Relaxed crystal structures

Fe2CoIr3 (Cmmm), relaxed in r2SCAN:
{"group": "Cmmm", "cell": {"a": 11.716, "b": 3.905, "c": 3.452}, "sites": [["Co", "2a", 0, 0, 0], ["Fe", "4g", 0.3355, 0, 0], ["Ir", "2c", 0.5, 0, 0.5], ["Ir", "4h", 0.1664, 0, 0.5]]}

Mn2Fe2Co (R-3m), relaxed in r2SCAN:
{"group": "R-3m", "cell": {"a": 4.162, "c": 12.673}, "sites": [["Co", "3a", 0, 0, 0], ["Mn", "6c", 0, 0, 0.1958], ["Fe", "6c", 0, 0, 0.4001]]}

CoFe2GeTe2 (R3m), relaxed in r2SCAN:
{"group": "R3m", "cell": {"a": 4.069, "c": 25.711}, "sites": [["Fe", "3a", 0, 0, 0.051], ["Fe", "3a", 0, 0, 0.9556], ["Co", "3a", 0, 0, 0.3366], ["Ge", "3a", 0, 0, 0.67], ["Te", "3a", 0, 0, 0.4376], ["Te", "3a", 0, 0, 0.2358]]}

MnFeCo (P-3m1), relaxed in r2SCAN:
{"group": "P-3m1", "cell": {"a": 4.039, "c": 5.117}, "sites": [["Mn", "2d", "1/3", "2/3", 0.0822], ["Co", "2c", 0, 0, 0.2639], ["Fe", "2d", "1/3", "2/3", 0.5881]]}

Mn2Fe2Co (R3m), relaxed in r2SCAN:
{"group": "R3m", "cell": {"a": 4.156, "c": 12.727}, "sites": [["Mn", "3a", 0, 0, 0], ["Fe", "3a", 0, 0, 0.2109], ["Mn", "3a", 0, 0, 0.4175], ["Fe", "3a", 0, 0, 0.6211], ["Co", "3a", 0, 0, 0.8078]]}

MnFeCo (I4mm), relaxed in r2SCAN:
{"group": "I4mm", "cell": {"a": 2.87, "c": 8.898}, "sites": [["Co", "2a", 0, 0, 0], ["Mn", "2a", 0, 0, 0.3314], ["Fe", "2a", 0, 0, 0.6455]]}

Fe2CoSb3 (P63/mmc), relaxed in r2SCAN:
{"group": "P6_3/mmc", "cell": {"a": 4.043, "c": 15.219}, "sites": [["Co", "2a", 0, 0, 0], ["Fe", "4e", 0, 0, 0.1659], ["Sb", "4f", "1/3", "2/3", 0.0769], ["Sb", "2d", "1/3", "2/3", 0.75]]}

MnFeCo (Cmcm), relaxed in r2SCAN:
{"group": "Cmcm", "cell": {"a": 4.077, "b": 8.816, "c": 4.084}, "sites": [["Mn", "4c", 0, 0.0912, 0.25], ["Fe", "4c", 0, 0.4055, 0.25], ["Co", "4c", 0, 0.7514, 0.25]]}
